Relaxed structures from a DFT study of an adlayer of Me-amd on Si-terminated IrSi(011) (axes b < a < c)

They can include metastable forms and reference structures, such as a clean host or a free molecule. Learned potentials proposed many of the starting structures, and made any amorphous part.

A slab (C24H54Ir48N12Si48), relaxed in rev-vdW-DF2 with the first 48 atoms held:
186
Lattice="13.176 0 0 -5.5698 11.9409 0 0 0 27.5" pbc="T T F"
Si 6.923 2.416 6
Si -0.296 2.818 6
Si 2.237 5.401 6
Si 8.194 5.803 6
Si -2.449 8.386 6
Si 3.507 8.788 6
Si 6.04 11.371 6
Si -1.179 11.774 6
Ir 0.398 0.6 6.788
Ir 4.62 2.107 6.788
Ir 8.888 3.585 6.788
Ir -0.066 5.092 6.788
Ir 4.201 6.571 6.788
Ir 8.423 8.078 6.788
Ir -0.485 9.556 6.788
Ir 3.737 11.063 6.788
Ir 6.696 0.194 7.05
Ir 10.963 1.672 7.05
Ir 2.009 3.179 7.05
Ir 6.277 4.657 7.05
Ir -2.677 6.164 7.05
Ir 1.59 7.643 7.05
Ir 5.812 9.15 7.05
Ir -3.096 10.628 7.05
Si 2.703 0.961 7.837
Si 8.66 1.364 7.837
Si 11.193 3.947 7.837
Si 3.973 4.349 7.837
Si 6.506 6.932 7.837
Si -0.713 7.334 7.837
Si 1.82 9.917 7.837
Si 7.777 10.319 7.837
Si 12.434 0.724 8.916
Si 5.215 1.126 8.916
Si 7.747 3.709 8.916
Si 0.528 4.111 8.916
Si 3.061 6.694 8.916
Si 9.018 7.096 8.916
Si -1.625 9.68 8.916
Si 4.331 10.082 8.916
Ir 10.131 0.415 9.704
Ir 1.222 1.894 9.704
Ir 5.444 3.401 9.704
Ir 9.712 4.879 9.704
Ir 0.758 6.386 9.704
Ir 5.025 7.864 9.704
Ir -3.929 9.371 9.704
Ir 0.339 10.849 9.704
Ir 7.505 1.49 9.87
Ir -1.384 2.969 9.892
Ir 7.117 5.927 9.866
Ir 6.635 10.464 9.859
Ir 3.329 0.007 9.994
Ir 2.834 4.52 9.951
Ir -1.834 7.485 9.95
Ir 2.406 8.921 9.996
Si 7.333 8.227 10.606
Si 3.487 2.317 10.658
Si -1.201 5.256 10.739
Si 4.847 5.64 10.705
Si 2.594 11.244 10.691
Si -4.553 11.579 10.703
Si 9.434 2.659 10.775
Si 0.135 8.608 10.811
Si 6.156 2.421 11.839
Si 0.096 2.023 11.871
Si 8.666 4.926 11.926
Si 1.434 5.498 11.908
Si 3.855 8.056 11.883
Si -3.273 8.336 11.903
Si -0.874 10.929 11.872
Si 5.131 11.39 11.858
Ir 5.902 9.154 12.302
Ir 10.94 1.795 12.446
Ir 6.752 0.216 12.468
Ir 6.297 4.775 12.497
Ir 4.038 1.181 12.637
Ir 2.124 3.195 12.603
Ir -2.532 6.102 12.63
Ir 7.966 7.14 12.572
Ir -3.24 10.64 12.551
Ir -0.493 4.221 12.706
Ir 3.204 10.281 12.727
Ir 7.365 11.697 12.681
Ir 3.717 5.834 12.762
Ir 1.658 7.802 12.845
Ir -1.069 8.721 12.883
Ir 8.366 2.792 12.998
Si 4.439 3.583 13.227
Si 9.079 0.58 13.517
Si 1.706 0.83 13.517
Si 5.758 7.032 13.489
Si 7.963 9.386 13.498
Si -0.265 6.477 13.567
Si 0.812 10.058 13.578
Si 10.442 3.877 13.719
N 4.037 2.367 14.507
C 2.564 2.759 14.717
H -3.398 7.825 14.733
N 2.122 7.725 14.923
H 4.119 8.377 14.895
N -1.592 8.861 14.984
N 1.8 1.608 15.099
H 11.836 1.63 15.105
N 7.867 2.595 15.132
H -0.308 3.049 15.105
H 2.937 9.646 15.098
H 6.064 3.634 15.25
H 2.917 4.834 15.22
N 9.174 0.712 15.331
H 5.742 1.446 15.273
N 0.24 6.462 15.329
N 6.069 7.287 15.32
N 7.454 9.236 15.313
N 0.311 10.151 15.34
H 7.516 4.622 15.405
C 3.172 8.606 15.392
H 4.991 11.115 15.388
N 10.824 3.461 15.486
H 5.148 5.44 15.523
C -2.77 8.213 15.543
H -4.434 10.838 15.53
C 4.709 1.644 15.583
C -1.181 2.597 15.612
H 4.206 0.675 15.722
C 7.066 3.662 15.69
C 2.476 3.934 15.677
H 1.781 11.546 15.71
H -1.562 5.609 15.781
C 1.347 7.09 15.774
C -0.805 9.513 15.802
C 8.431 1.699 15.909
H 1.421 4.146 15.883
C 6.646 8.352 15.924
C 7.923 10.378 16.095
C 4.431 11.74 16.102
C 5.403 6.29 16.165
H -2.508 7.345 16.162
H -3.354 8.908 16.158
H 7.134 11.136 16.22
C -0.623 5.819 16.288
C 1.065 10.953 16.284
N 9.493 5.076 16.412
C 1.712 1.186 16.485
H 4.695 2.211 16.534
H 3.31 8.594 16.483
H 2.997 3.743 16.636
C 10.288 4.066 16.59
H 4.459 6.662 16.592
H 2.357 0.319 16.73
H 10.729 0.342 16.729
H -0.911 2.426 16.661
H -0.206 4.869 16.664
H 0.679 0.919 16.753
H 6.968 3.617 16.786
H 3.845 11.065 16.753
H 0.42 11.643 16.848
H 6.057 5.937 16.975
H 1.625 10.337 17.014
H 8.307 10.092 17.087
H 2.012 2.006 17.153
H -0.842 6.464 17.156
H 8.346 6.626 17.153
C 1.64 6.995 17.255
C -1.133 9.611 17.275
C 8.191 1.662 17.402
C 6.327 8.614 17.382
C 8.928 5.776 17.537
H 2.679 7.228 17.495
H 6.019 9.661 17.517
H -1.784 10.484 17.469
H 7.138 1.41 17.603
H 1.44 5.975 17.61
H -1.673 8.721 17.617
H 5.52 7.976 17.748
H 0.995 7.674 17.834
H 8.816 0.911 17.898
H 8.383 2.631 17.872
H -0.236 9.731 17.892
H 10.819 2.507 18.042
C 10.722 3.597 17.972
H 7.205 8.45 18.027
H -1.48 4.033 18.246
H 8.237 5.163 18.157
H 9.689 6.193 18.231
H 9.998 3.922 18.729

A slab (C24H54Ir48N12Si48), relaxed in rev-vdW-DF2 with the first 48 atoms held:
186
Lattice="13.176 0 0 -5.5698 11.9409 0 0 0 27.5" pbc="T T F"
Si 6.923 2.416 6
Si -0.296 2.818 6
Si 2.237 5.401 6
Si 8.194 5.803 6
Si -2.449 8.386 6
Si 3.507 8.788 6
Si 6.04 11.371 6
Si -1.179 11.774 6
Ir 0.398 0.6 6.788
Ir 4.62 2.107 6.788
Ir 8.888 3.585 6.788
Ir -0.066 5.092 6.788
Ir 4.201 6.571 6.788
Ir 8.423 8.078 6.788
Ir -0.485 9.556 6.788
Ir 3.737 11.063 6.788
Ir 6.696 0.194 7.05
Ir 10.963 1.672 7.05
Ir 2.009 3.179 7.05
Ir 6.277 4.657 7.05
Ir -2.677 6.164 7.05
Ir 1.59 7.643 7.05
Ir 5.812 9.15 7.05
Ir -3.096 10.628 7.05
Si 2.703 0.961 7.837
Si 8.66 1.364 7.837
Si 11.193 3.947 7.837
Si 3.973 4.349 7.837
Si 6.506 6.932 7.837
Si -0.713 7.334 7.837
Si 1.82 9.917 7.837
Si 7.777 10.319 7.837
Si 12.434 0.724 8.916
Si 5.215 1.126 8.916
Si 7.747 3.709 8.916
Si 0.528 4.111 8.916
Si 3.061 6.694 8.916
Si 9.018 7.096 8.916
Si -1.625 9.68 8.916
Si 4.331 10.082 8.916
Ir 10.131 0.415 9.704
Ir 1.222 1.894 9.704
Ir 5.444 3.401 9.704
Ir 9.712 4.879 9.704
Ir 0.758 6.386 9.704
Ir 5.025 7.864 9.704
Ir -3.929 9.371 9.704
Ir 0.339 10.849 9.704
Ir 7.506 1.501 9.88
Ir -1.385 2.967 9.889
Ir 2.83 4.515 9.866
Ir 7.114 5.928 9.877
Ir -1.838 7.488 9.941
Ir 6.645 10.474 9.868
Ir 3.329 0.008 9.978
Ir 2.408 8.925 9.995
Si 7.334 8.231 10.604
Si 3.511 2.303 10.662
Si -1.217 5.269 10.72
Si 4.829 5.626 10.716
Si 2.587 11.258 10.694
Si -4.548 11.581 10.728
Si 9.426 2.669 10.776
Si 0.13 8.616 10.812
Si 0.079 2.024 11.871
Si 6.09 2.44 11.938
Si 8.635 4.919 11.944
Si 1.43 5.536 11.877
Si 3.88 8.071 11.867
Si -3.254 8.353 11.915
Si -0.86 10.947 11.893
Si 5.169 11.395 11.863
Ir 2.094 3.257 12.339
Ir 5.932 9.166 12.318
Ir 10.938 1.794 12.427
Ir 6.751 0.224 12.498
Ir 6.245 4.775 12.512
Ir -3.21 10.66 12.546
Ir -2.536 6.105 12.622
Ir 7.98 7.148 12.566
Ir 4.024 1.195 12.743
Ir -0.492 4.24 12.669
Ir 3.218 10.284 12.708
Ir 7.412 11.734 12.748
Ir 3.702 5.863 12.766
Ir 1.675 7.815 12.819
Ir -1.046 8.725 12.898
Ir 8.352 2.772 13.004
Si 4.275 3.597 13.369
Si 9.1 0.568 13.508
Si 1.758 0.928 13.543
Si 5.784 7.024 13.502
Si 7.999 9.399 13.503
Si -0.233 6.471 13.57
Si 0.843 10.049 13.596
Si 10.45 3.854 13.705
H -3.398 7.917 14.756
H 4.188 8.342 14.753
C 3.701 1.718 14.906
N 2.197 7.717 14.881
H 11.845 1.632 14.976
N 3.972 3.152 15.031
N -1.522 8.812 15.005
H 3.048 9.629 15.035
N 2.294 1.369 15.146
N 7.9 2.525 15.152
H 7.246 4.482 15.235
N 9.228 0.651 15.312
H -0.26 2.991 15.327
N 0.355 6.404 15.313
N 6.141 7.297 15.327
C 3.277 8.58 15.304
N 7.557 9.224 15.321
H 5.134 11.132 15.339
H 5.673 1.041 15.415
N 0.427 10.023 15.383
N 10.831 3.416 15.46
C -2.653 8.076 15.543
C 11.964 2.512 15.629
H 3.215 5.014 15.557
H 5.319 5.41 15.572
H -4.229 10.744 15.554
H 6 3.281 15.662
H -1.159 5.103 15.726
C 1.449 7.069 15.746
H -1.189 11.781 15.677
C 4.64 0.902 15.759
C 7.066 3.538 15.766
H 2.06 3.696 15.769
C -0.683 9.372 15.84
H 1.944 11.356 15.802
C 8.466 1.615 15.908
C 3.126 3.966 15.882
H -2.36 7.067 15.868
C 6.729 8.355 15.928
C 8.12 10.306 16.128
C 4.526 11.7 16.063
C 5.506 6.294 16.187
N 9.519 5.089 16.29
C -0.345 5.576 16.266
H 7.379 11.099 16.317
H 3.491 8.544 16.381
H -3.129 8.601 16.384
C 1.241 10.729 16.356
H 0.759 1.029 16.508
C 1.848 1.149 16.503
C 10.307 4.09 16.534
H 4.536 6.632 16.586
H 10.781 0.316 16.722
H 12.064 2.181 16.671
H 0.3 4.785 16.686
H 3.97 10.971 16.681
H 4.571 1.221 16.821
H 7.294 3.69 16.831
H 8.412 6.708 16.928
H 2.294 0.246 16.968
H 3.412 3.897 16.954
H 6.158 6 17.022
H 1.816 10.041 17.003
H 0.64 11.382 17.003
H -0.775 6.156 17.102
H 8.515 9.95 17.092
H 2.093 2 17.162
C 1.755 6.975 17.223
C -0.948 9.342 17.33
C 8.207 1.544 17.395
C 8.966 5.867 17.368
C 6.41 8.617 17.386
H 1.994 5.934 17.489
H 2.595 7.6 17.534
H 6.216 9.688 17.542
H 7.127 1.44 17.575
H -1.405 8.39 17.625
H -1.651 10.147 17.61
H 5.527 8.062 17.713
H 0.88 7.265 17.819
H 8.716 0.69 17.857
H 8.526 2.456 17.912
C 10.739 3.691 17.936
H -0.037 9.484 17.919
H 8.254 5.306 18.01
H 9.731 6.302 18.045
H 7.246 8.339 18.049
H 10.762 2.604 18.08
H -1.424 4.066 18.154
H 10.06 4.119 18.683

A slab (C28H63Ir48N14Si48), relaxed in rev-vdW-DF2 with the first 48 atoms held:
201
Lattice="13.176 0 0 -5.5698 11.9409 0 0 0 27.5" pbc="T T F"
Si 6.923 2.416 6
Si -0.296 2.818 6
Si 2.237 5.401 6
Si 8.194 5.803 6
Si -2.449 8.386 6
Si 3.507 8.788 6
Si 6.04 11.371 6
Si -1.179 11.774 6
Ir 0.398 0.6 6.788
Ir 4.62 2.107 6.788
Ir 8.888 3.585 6.788
Ir -0.066 5.092 6.788
Ir 4.201 6.571 6.788
Ir 8.423 8.078 6.788
Ir -0.485 9.556 6.788
Ir 3.737 11.063 6.788
Ir 6.696 0.194 7.05
Ir 10.963 1.672 7.05
Ir 2.009 3.179 7.05
Ir 6.277 4.657 7.05
Ir -2.677 6.164 7.05
Ir 1.59 7.643 7.05
Ir 5.812 9.15 7.05
Ir -3.096 10.628 7.05
Si 2.703 0.961 7.837
Si 8.66 1.364 7.837
Si 11.193 3.947 7.837
Si 3.973 4.349 7.837
Si 6.506 6.932 7.837
Si -0.713 7.334 7.837
Si 1.82 9.917 7.837
Si 7.777 10.319 7.837
Si 12.434 0.724 8.916
Si 5.215 1.126 8.916
Si 7.747 3.709 8.916
Si 0.528 4.111 8.916
Si 3.061 6.694 8.916
Si 9.018 7.096 8.916
Si -1.625 9.68 8.916
Si 4.331 10.082 8.916
Ir 10.131 0.415 9.704
Ir 1.222 1.894 9.704
Ir 5.444 3.401 9.704
Ir 9.712 4.879 9.704
Ir 0.758 6.386 9.704
Ir 5.025 7.864 9.704
Ir -3.929 9.371 9.704
Ir 0.339 10.849 9.704
Ir 7.488 1.474 9.887
Ir -1.36 2.986 9.859
Ir 2.836 4.486 9.888
Ir -1.868 7.464 9.912
Ir 2.432 8.941 9.874
Ir 6.618 10.425 9.895
Ir -2.253 11.922 9.859
Ir 7.111 5.952 9.982
Si 9.493 2.656 10.569
Si 3.539 2.232 10.741
Si -1.203 5.273 10.731
Si 4.837 5.621 10.728
Si 0.134 8.62 10.678
Si -4.561 11.59 10.653
Si 7.339 8.22 10.844
Si 2.635 11.192 10.807
Si 0.086 2.07 11.868
Si 5.991 2.456 11.895
Si 8.554 5.167 11.946
Si 1.37 5.507 11.897
Si 3.929 8.199 11.902
Si -3.338 8.378 11.929
Si -0.78 11.072 11.91
Si 5.148 11.352 11.876
Ir 10.935 1.746 12.27
Ir 2.093 3.258 12.441
Ir -3.127 10.746 12.396
Ir 8.316 2.819 12.547
Ir 1.604 7.837 12.454
Ir 6.826 0.266 12.57
Ir -2.528 6.159 12.632
Ir 6 9.241 12.62
Ir -0.502 4.268 12.719
Ir 3.659 5.901 12.686
Ir -1.025 8.783 12.697
Ir 7.44 11.765 12.676
Ir 6.252 4.726 12.816
Ir 4.09 1.296 12.907
Ir 3.281 10.348 13.015
Ir 7.975 7.323 13.052
Si 10.364 3.781 13.424
Si 1.775 0.986 13.462
Si 4.159 3.672 13.476
Si 0.94 9.94 13.539
Si 9.115 0.796 13.555
Si 5.599 7.038 13.577
Si -0.369 6.599 13.668
Si 8.184 9.725 13.761
H -2.652 8.983 14.575
H 8.471 4.679 14.883
H 2.172 5.793 14.94
H 1.958 7.532 14.853
N 6.443 4.275 14.957
H 5.461 9.551 15.012
N 4.095 0.91 15.087
H -3.103 6.909 15.116
N 3.406 9.883 15.115
N 10.599 3.262 15.221
N 7.996 6.926 15.195
H 0.374 11.926 15.19
N 1.816 1.059 15.264
N 9.351 1.25 15.347
H -0.181 1.61 15.252
H 8.043 3.021 15.35
N 4.219 3.854 15.273
H -2.37 10.544 15.34
H 5.994 1.716 15.375
H 2.161 3.76 15.436
H -1.793 5.144 15.404
N 0.217 6.533 15.442
C 1.668 6.638 15.435
N 5.712 7.099 15.391
N 1.126 9.776 15.357
C 7.778 4.078 15.467
C -2.909 9.594 15.453
N -4.352 9.792 15.519
H 3.716 7.479 15.609
H -0.75 8.966 15.572
C 4.736 10.086 15.64
H 5.034 11.144 15.582
C 5.413 0.823 15.655
H 7.694 0.094 15.801
C 5.454 4.009 15.785
C 3.028 0.93 15.855
C 10.182 2.184 15.873
C -1.743 4.202 15.948
C 9.276 6.823 15.86
C 2.366 9.755 15.903
C 0.602 1.392 15.996
H -0.691 3.879 15.976
C 6.932 6.992 15.958
C 3.035 3.851 16.101
C 4.541 7.129 16.226
C -0.024 9.501 16.186
C 8.472 0.634 16.339
H -2.525 9.024 16.301
H 9.399 5.851 16.367
H 7.885 4.364 16.528
H 2.047 6.751 16.456
H 0.231 0.559 16.609
H 0.748 2.291 16.622
H 4.288 6.136 16.636
H 9.405 7.603 16.613
H -0.485 10.424 16.576
H 2.959 4.787 16.669
C -0.308 6.425 16.725
H 4.856 9.738 16.665
H 5.432 0.702 16.751
H 3.011 3.027 16.821
C 8.304 10.057 16.762
N 7.066 10.423 16.919
H 7.99 1.404 16.967
H 11.058 4.37 16.966
H 0.207 8.848 17.031
H 3.43 11.876 16.999
N -1.415 6.998 17.067
H 4.649 7.825 17.07
C 10.609 2.004 17.313
C 5.668 3.788 17.266
H 1.16 4.899 17.273
C 3.118 0.775 17.357
H 6.107 2.792 17.438
C 2.449 9.604 17.408
H 11.641 2.341 17.459
C 7.027 6.985 17.466
H 10.556 0.952 17.604
H -2.085 11.711 17.607
H 6.35 4.521 17.704
C 0.477 5.606 17.745
H 2.157 8.586 17.711
H 2.138 0.907 17.828
H 3.817 1.491 17.809
H 4.719 3.835 17.812
H 7.916 6.447 17.815
H 7.09 8.022 17.825
H 3.453 9.792 17.794
H 6.142 6.539 17.93
H -2.944 9.734 17.855
H 1.753 10.298 17.902
H 9.969 2.584 18.003
C -4.008 9.911 18.013
H 5.506 10.91 18.213
C 6.583 10.675 18.254
H -0.224 5.034 18.37
H 1.055 6.247 18.434
C -1.902 6.814 18.416
H -2.822 7.399 18.555
H 8.778 9.077 18.618
H -4.116 10.809 18.638
H -2.16 5.759 18.656
H 7.073 11.543 18.747
H 6.69 9.823 18.961
H -1.182 7.146 19.191

A slab (C28H63Ir48N14Si48), relaxed in rev-vdW-DF2 with the first 48 atoms held:
201
Lattice="13.176 0 0 -5.5698 11.9409 0 0 0 27.5" pbc="T T F"
Si 6.923 2.416 6
Si -0.296 2.818 6
Si 2.237 5.401 6
Si 8.194 5.803 6
Si -2.449 8.386 6
Si 3.507 8.788 6
Si 6.04 11.371 6
Si -1.179 11.774 6
Ir 0.398 0.6 6.788
Ir 4.62 2.107 6.788
Ir 8.888 3.585 6.788
Ir -0.066 5.092 6.788
Ir 4.201 6.571 6.788
Ir 8.423 8.078 6.788
Ir -0.485 9.556 6.788
Ir 3.737 11.063 6.788
Ir 6.696 0.194 7.05
Ir 10.963 1.672 7.05
Ir 2.009 3.179 7.05
Ir 6.277 4.657 7.05
Ir -2.677 6.164 7.05
Ir 1.59 7.643 7.05
Ir 5.812 9.15 7.05
Ir -3.096 10.628 7.05
Si 2.703 0.961 7.837
Si 8.66 1.364 7.837
Si 11.193 3.947 7.837
Si 3.973 4.349 7.837
Si 6.506 6.932 7.837
Si -0.713 7.334 7.837
Si 1.82 9.917 7.837
Si 7.777 10.319 7.837
Si 12.434 0.724 8.916
Si 5.215 1.126 8.916
Si 7.747 3.709 8.916
Si 0.528 4.111 8.916
Si 3.061 6.694 8.916
Si 9.018 7.096 8.916
Si -1.625 9.68 8.916
Si 4.331 10.082 8.916
Ir 10.131 0.415 9.704
Ir 1.222 1.894 9.704
Ir 5.444 3.401 9.704
Ir 9.712 4.879 9.704
Ir 0.758 6.386 9.704
Ir 5.025 7.864 9.704
Ir -3.929 9.371 9.704
Ir 0.339 10.849 9.704
Ir 7.488 1.473 9.888
Ir -1.36 2.987 9.858
Ir 2.836 4.486 9.887
Ir -1.867 7.464 9.912
Ir 2.432 8.941 9.874
Ir 6.618 10.425 9.895
Ir -2.253 11.922 9.858
Ir 7.111 5.952 9.983
Si 9.493 2.656 10.57
Si 3.541 2.231 10.742
Si -1.202 5.272 10.732
Si 4.838 5.62 10.728
Si 0.135 8.62 10.68
Si -4.559 11.59 10.65
Si 7.341 8.22 10.845
Si 2.635 11.192 10.81
Si 0.088 2.072 11.867
Si 5.993 2.457 11.896
Si 8.558 5.169 11.947
Si 1.374 5.508 11.897
Si 3.933 8.2 11.902
Si -3.333 8.379 11.93
Si -0.775 11.073 11.912
Si 5.149 11.352 11.875
Ir 10.937 1.746 12.268
Ir 2.097 3.259 12.441
Ir -3.124 10.747 12.393
Ir 8.319 2.82 12.549
Ir 1.607 7.838 12.455
Ir 6.829 0.268 12.577
Ir -2.524 6.159 12.635
Ir 6.004 9.242 12.62
Ir -0.498 4.269 12.719
Ir 3.662 5.902 12.688
Ir -1.02 8.785 12.701
Ir 7.442 11.765 12.672
Ir 6.256 4.728 12.817
Ir 4.093 1.298 12.91
Ir 3.285 10.348 13.017
Ir 7.979 7.325 13.053
Si 10.369 3.78 13.424
Si 1.777 0.987 13.452
Si 4.162 3.673 13.478
Si 0.945 9.941 13.543
Si 9.119 0.796 13.555
Si 5.603 7.039 13.577
Si -0.363 6.598 13.669
Si 8.191 9.728 13.76
H -2.649 8.946 14.589
H 8.477 4.683 14.877
H 2.18 5.78 14.943
H 1.968 7.521 14.851
N 6.449 4.279 14.957
H 5.472 9.562 15.007
N 4.083 0.905 15.092
H -3.099 6.878 15.11
N 3.416 9.883 15.117
H -0.147 1.76 15.221
N 10.602 3.261 15.22
N 8.002 6.928 15.199
H 0.352 11.901 15.223
N 1.804 1.066 15.252
N 9.352 1.251 15.346
N 4.227 3.85 15.276
H -2.36 10.535 15.294
H 5.986 1.693 15.381
H 8.05 3.026 15.353
H 2.17 3.748 15.45
H -1.785 5.142 15.4
N 0.225 6.527 15.443
C 1.677 6.629 15.436
N 5.717 7.104 15.39
C -2.899 9.589 15.446
N 1.136 9.771 15.362
C 7.786 4.084 15.466
N -4.341 9.791 15.518
H 3.72 7.477 15.615
H -0.735 8.949 15.581
C 4.746 10.09 15.64
H 5.038 11.15 15.589
C 5.395 0.811 15.67
H 7.691 0.097 15.787
C 5.463 4.004 15.785
C 3.009 0.92 15.851
C 10.179 2.188 15.875
C 9.283 6.82 15.862
C 2.377 9.751 15.907
C 0.583 1.41 15.968
H -0.695 3.878 15.995
C -1.746 4.204 15.951
C 6.936 7.001 15.959
C 3.047 3.838 16.109
C 4.547 7.127 16.228
C -0.011 9.486 16.194
C 8.466 0.634 16.331
H -2.507 9.053 16.31
H 9.394 5.857 16.388
H 0.131 0.544 16.475
H 7.895 4.377 16.524
H 2.057 6.743 16.456
H 4.298 6.131 16.633
H 9.43 7.614 16.595
H -0.477 10.405 16.588
H 0.761 2.229 16.688
H 2.971 4.771 16.683
C -0.299 6.415 16.726
H 4.872 9.736 16.663
H 5.404 0.707 16.768
H 3.03 3.01 16.825
C 8.314 10.056 16.76
N 7.086 10.459 16.91
H 7.981 1.403 16.958
H 11.044 4.381 16.963
H 0.227 8.833 17.036
H 3.419 11.874 16.993
N -1.405 6.988 17.071
H 4.655 7.817 17.076
C 10.59 2.02 17.321
C 5.681 3.771 17.264
H 1.169 4.887 17.267
C 3.08 0.734 17.35
H 6.114 2.771 17.426
C 2.465 9.601 17.411
H 11.628 2.338 17.468
C 7.016 7.009 17.468
H 10.513 0.975 17.63
H -2.103 11.672 17.581
H 6.372 4.495 17.705
C 0.488 5.594 17.742
H 2.18 8.581 17.715
H 2.09 0.829 17.808
H 3.755 1.455 17.833
H 4.736 3.82 17.815
H 7.952 6.574 17.834
H 6.952 8.049 17.822
H 3.469 9.793 17.794
H 6.177 6.469 17.921
H -2.956 9.666 17.873
H 1.766 10.291 17.907
H 9.958 2.626 17.995
C -4.018 9.864 18.019
C 6.597 10.716 18.242
H 5.524 10.961 18.194
H -0.212 5.021 18.368
H 1.069 6.233 18.431
C -1.889 6.8 18.42
H -2.814 7.378 18.56
H 8.739 9.027 18.601
H -2.136 5.744 18.663
H -4.111 10.751 18.661
H 7.094 11.58 18.735
H 6.692 9.865 18.952
H -1.171 7.139 19.193

A slab (C28H63Ir48N14Si48), relaxed in rev-vdW-DF2 with the first 48 atoms held:
201
Lattice="13.176 0 0 -5.5698 11.9409 0 0 0 27.5" pbc="T T F"
Si 6.923 2.416 6
Si -0.296 2.818 6
Si 2.237 5.401 6
Si 8.194 5.803 6
Si -2.449 8.386 6
Si 3.507 8.788 6
Si 6.04 11.371 6
Si -1.179 11.774 6
Ir 0.398 0.6 6.788
Ir 4.62 2.107 6.788
Ir 8.888 3.585 6.788
Ir -0.066 5.092 6.788
Ir 4.201 6.571 6.788
Ir 8.423 8.078 6.788
Ir -0.485 9.556 6.788
Ir 3.737 11.063 6.788
Ir 6.696 0.194 7.05
Ir 10.963 1.672 7.05
Ir 2.009 3.179 7.05
Ir 6.277 4.657 7.05
Ir -2.677 6.164 7.05
Ir 1.59 7.643 7.05
Ir 5.812 9.15 7.05
Ir -3.096 10.628 7.05
Si 2.703 0.961 7.837
Si 8.66 1.364 7.837
Si 11.193 3.947 7.837
Si 3.973 4.349 7.837
Si 6.506 6.932 7.837
Si -0.713 7.334 7.837
Si 1.82 9.917 7.837
Si 7.777 10.319 7.837
Si 12.434 0.724 8.916
Si 5.215 1.126 8.916
Si 7.747 3.709 8.916
Si 0.528 4.111 8.916
Si 3.061 6.694 8.916
Si 9.018 7.096 8.916
Si -1.625 9.68 8.916
Si 4.331 10.082 8.916
Ir 10.131 0.415 9.704
Ir 1.222 1.894 9.704
Ir 5.444 3.401 9.704
Ir 9.712 4.879 9.704
Ir 0.758 6.386 9.704
Ir 5.025 7.864 9.704
Ir -3.929 9.371 9.704
Ir 0.339 10.849 9.704
Ir 2.814 4.511 9.829
Ir 7.507 1.474 9.9
Ir -1.382 2.964 9.868
Ir 7.114 5.962 9.903
Ir -1.863 7.46 9.9
Ir 2.432 8.941 9.874
Ir 6.634 10.443 9.91
Ir -2.271 11.891 9.962
Si 3.489 2.31 10.548
Si 9.484 2.651 10.659
Si 4.816 5.633 10.683
Si 0.129 8.602 10.678
Si -4.567 11.594 10.735
Si -1.168 5.218 10.814
Si 7.318 8.228 10.793
Si 2.669 11.182 10.818
Si 0.021 2.189 11.891
Si 6.065 2.418 11.891
Si 8.55 5.107 11.916
Si 1.266 5.48 11.914
Si 3.931 8.086 11.911
Si -3.329 8.432 11.897
Si -0.722 10.964 11.866
Si 5.174 11.403 11.93
Ir 2.1 3.285 12.293
Ir 10.914 1.821 12.415
Ir 1.586 7.79 12.43
Ir 4.101 1.218 12.48
Ir 6.207 4.714 12.479
Ir 6.838 0.222 12.577
Ir -2.562 6.229 12.561
Ir 5.968 9.226 12.615
Ir 8.311 2.805 12.687
Ir 3.623 5.792 12.674
Ir -1.013 8.757 12.734
Ir -3.049 10.752 12.712
Ir 7.494 11.866 12.75
Ir 7.91 7.254 12.93
Ir -0.577 4.352 13.039
Ir 3.292 10.253 12.986
Si 1.851 1.216 13.428
Si 4.185 3.474 13.427
Si 10.246 3.969 13.505
Si 5.605 6.859 13.536
Si 8.17 9.63 13.561
Si 0.972 9.889 13.6
Si 9.007 0.679 13.674
Si -0.413 6.667 13.766
H 4.163 0.582 14.546
H 2.051 7.453 14.563
N -2.557 10.79 14.781
H 11.433 1.604 14.949
H 5.485 9.635 14.876
H -0.462 11.131 14.872
H -3.181 7.612 14.975
H 5.943 11.796 15.047
H 2.135 5.785 15.129
N 8.078 6.78 15.059
N 3.441 9.72 15.104
C -1.41 11.592 15.143
N 4.056 2.945 15.218
H 1.439 3.841 15.154
N -0.62 3.869 15.2
N 2.098 1.55 15.256
H 8.186 3.949 15.341
N 10.256 3.863 15.317
N 5.799 6.558 15.335
N -4.538 9.743 15.34
H 0.599 0.131 15.427
N 9.591 0.692 15.435
H 5.907 3.91 15.39
C 1.739 6.78 15.389
N 1.165 9.723 15.428
C 11.047 0.742 15.514
H 3.925 5.717 15.496
N 0.295 6.779 15.517
H 5.984 2.162 15.638
C 9.405 6.95 15.615
H 9.96 6.013 15.652
C 4.748 9.62 15.697
C -3.342 10.267 15.701
H -0.818 9.226 15.846
C 3.081 2.256 15.86
C 5.382 3.063 15.855
C -1.717 3.824 15.931
C 0.645 3.925 15.899
C 7.057 6.564 15.853
C 2.42 9.691 15.924
H 6.859 8.899 15.966
C 1.072 0.888 16.065
C 9.007 3.816 16.063
C 4.686 6.14 16.161
H -1.392 11.874 16.2
H 2.235 7.156 16.282
H 4.878 8.681 16.253
H 0.269 1.571 16.366
H 0.77 4.858 16.435
C 7.689 9.449 16.398
C 0.083 9.557 16.377
H 4.975 10.449 16.382
N 7.536 0.695 16.506
H 11.4 0.813 16.548
C 8.836 0.653 16.579
H 8.844 2.857 16.566
H 9.386 7.379 16.621
H 0.738 3.146 16.658
H 4.236 6.977 16.724
H 8.96 4.625 16.804
C -0.202 6.7 16.801
H 5.338 3.208 16.943
H 4.964 5.368 16.887
H 7.293 10.377 16.855
H -0.113 10.491 16.922
H 1.481 0.412 16.962
N -1.462 6.873 17.054
H 0.312 8.794 17.119
H 8.122 8.835 17.199
C -2.964 10.178 17.161
C 7.169 6.335 17.345
C 3.108 2.289 17.375
C -1.641 3.66 17.427
H -2.696 9.131 17.373
C 2.638 9.547 17.414
H -2.103 10.794 17.421
H 5.698 0.769 17.471
H 6.883 5.301 17.597
C 6.767 0.792 17.724
H 11.81 2.623 17.681
H 3.543 3.232 17.729
H 1.743 6.082 17.731
H 8.183 6.494 17.718
H 2.755 8.487 17.695
H 3.556 10.052 17.724
H 3.707 1.464 17.798
H 2.102 2.209 17.798
H -3.795 10.455 17.821
C 9.549 0.632 17.929
H 10.582 3.888 17.916
H -0.872 4.309 17.851
H 6.483 7.003 17.891
C 0.753 6.472 17.983
H 1.808 9.955 17.997
H 4.857 11.915 17.953
H 9.887 1.642 18.205
H 6.94 1.743 18.274
C -1.9 6.904 18.428
H -2.99 7.072 18.461
H 1.365 11.914 18.453
H 0.888 7.408 18.552
H 8.864 0.297 18.715
H 0.29 5.763 18.684
H -1.715 5.972 19.001
H -1.434 7.724 19.015
